Relaxed structures: InAs/Cd0.5Mg0.5Se on InAs(110)

Each layer is strained to the substrate's lattice, and an alloy is one quasirandom cell.

Bulk Cd0.5Mg0.5Se, strained in its (110) plane (8 Cd, 8 Mg and 16 Se atoms), relaxed in r2SCAN+rVV10:
32
Lattice="8.6069 0 0 0 12.172 0 0 0 8.4321" pbc="T T T"
Se 6.46 4.523 1.002
Se 2.158 4.575 1.048
Cd 4.326 6.11 1.037
Cd 8.596 6.102 1.032
Se 2.214 10.67 1.006
Cd 8.589 12.122 1.034
Mg 4.322 12.163 1.04
Se 6.39 10.611 1.051
Se 4.307 1.425 3.172
Se 0.001 1.466 3.214
Cd 2.166 3 3.175
Cd 6.447 3.011 3.182
Se 4.365 7.622 3.219
Se 8.56 7.679 3.163
Cd 2.176 9.137 3.177
Mg 6.444 9.152 3.175
Se 2.195 4.624 5.273
Se 6.397 4.583 5.323
Mg 4.307 6.096 5.288
Cd 8.589 6.094 5.292
Se 2.153 10.705 5.332
Se 6.452 10.668 5.266
Mg 4.306 12.125 5.286
Mg 8.601 12.121 5.289
Se 8.544 1.524 7.321
Se 4.306 7.678 7.32
Se 4.359 1.475 7.369
Cd 2.16 2.982 7.36
Mg 6.432 3.014 7.357
Se 8.602 7.744 7.378
Mg 2.173 9.139 7.376
Mg 6.431 9.155 7.356

A superlattice of the two layers (32 As, 16 Cd, 32 In, 16 Mg and 32 Se atoms), relaxed in r2SCAN:
128
Lattice="8.6069 0 0 0 12.172 0 0 0 34.0779" pbc="T T T"
As 6.457 4.564 0.974
As 6.452 10.642 0.986
As 2.154 10.658 0.986
As 2.15 4.619 1.053
In 4.327 6.074 1.155
In 8.583 6.078 1.171
In 4.309 12.136 1.156
In 8.601 12.132 1.15
As 4.307 1.611 3.204
As 8.603 1.607 3.199
In 2.151 3.13 3.213
In 6.456 3.146 3.186
As 4.305 7.701 3.214
As 8.606 7.703 3.229
In 2.152 9.233 3.187
In 6.455 9.231 3.195
In 0 0.082 5.353
In 4.304 0.083 5.357
As 2.152 4.639 5.375
As 6.456 4.638 5.361
In 0 6.164 5.368
In 4.304 6.164 5.357
As 2.152 10.729 5.36
As 6.455 10.73 5.364
As 0 1.599 7.51
As 4.304 1.598 7.517
In 2.152 3.119 7.525
In 6.455 3.12 7.515
As 0 7.689 7.516
As 4.304 7.687 7.509
In 2.153 9.209 7.513
In 6.455 9.21 7.516
In 0 0.078 9.661
In 4.304 0.079 9.671
As 2.152 4.645 9.674
As 6.455 4.644 9.668
In 0 6.165 9.664
In 4.304 6.166 9.66
As 2.152 10.729 9.668
As 6.455 10.728 9.673
As 0 1.603 11.81
As 4.304 1.604 11.824
In 2.152 3.126 11.826
In 6.455 3.127 11.824
As 0 7.685 11.817
As 4.303 7.686 11.812
In 2.152 9.21 11.821
In 6.455 9.21 11.829
In 0 0.098 13.972
In 4.303 0.114 13.999
As 2.153 4.648 13.984
As 6.454 4.651 13.981
In 0.001 6.176 13.976
In 4.302 6.174 13.969
As 2.156 10.753 13.963
As 6.451 10.753 13.973
In 2.176 3.021 16.05
In 6.43 3.022 16.045
In 2.157 9.139 16.032
In 6.449 9.139 16.044
As 8.605 1.567 16.144
As 4.303 7.65 16.139
As 0.001 7.666 16.137
As 4.305 1.509 16.222
Cd 4.311 6.103 18.236
Cd 8.604 6.09 18.212
Cd 8.591 12.158 18.215
Se 2.156 4.503 18.275
Se 6.455 4.49 18.283
Se 2.195 10.621 18.263
Se 6.41 10.579 18.313
Mg 4.316 12.107 18.284
Se 4.305 1.339 20.429
Cd 2.164 2.914 20.407
Cd 6.443 2.922 20.433
Se 8.555 7.605 20.401
Cd 2.172 9.054 20.429
Mg 6.447 9.071 20.419
Se 8.606 1.39 20.481
Se 4.368 7.556 20.472
Se 2.205 4.561 22.489
Mg 4.315 6.032 22.527
Cd 8.59 6.022 22.526
Se 6.454 10.591 22.502
Mg 8.594 12.044 22.537
Mg 4.32 12.055 22.539
Se 6.395 4.512 22.564
Se 2.156 10.646 22.568
Se 4.368 1.409 24.611
Se 8.548 1.457 24.557
Cd 2.167 2.918 24.579
Mg 6.443 2.941 24.592
Se 4.304 7.616 24.554
Se 8.603 7.675 24.612
Mg 2.167 9.066 24.595
Mg 6.436 9.076 24.586
Se 2.155 4.509 26.702
Se 6.456 4.459 26.658
Cd 4.322 6.048 26.703
Cd 8.593 6.038 26.702
Se 6.385 10.541 26.7
Se 2.208 10.6 26.651
Mg 4.315 12.081 26.698
Cd 8.582 12.056 26.701
Se 4.303 1.342 28.826
Cd 2.165 2.923 28.823
Cd 6.439 2.933 28.825
Se 8.552 7.62 28.833
Cd 2.174 9.076 28.824
Mg 6.441 9.09 28.816
Se 8.604 1.39 28.89
Se 4.367 7.563 28.888
Se 2.202 4.558 30.905
Mg 4.311 6.019 30.936
Cd 8.59 6.008 30.941
Se 6.453 10.588 30.905
Mg 4.315 12.047 30.935
Se 6.395 4.507 30.961
Se 2.155 10.635 30.98
Mg 8.596 12.038 30.954
Se 4.349 1.451 32.984
Se 8.563 1.458 32.988
Mg 6.453 2.965 33.011
Se 4.305 7.592 32.993
Mg 2.165 9.071 33.019
Mg 6.44 9.082 32.995
Cd 2.155 3.009 33.08
Se 8.603 7.641 33.057
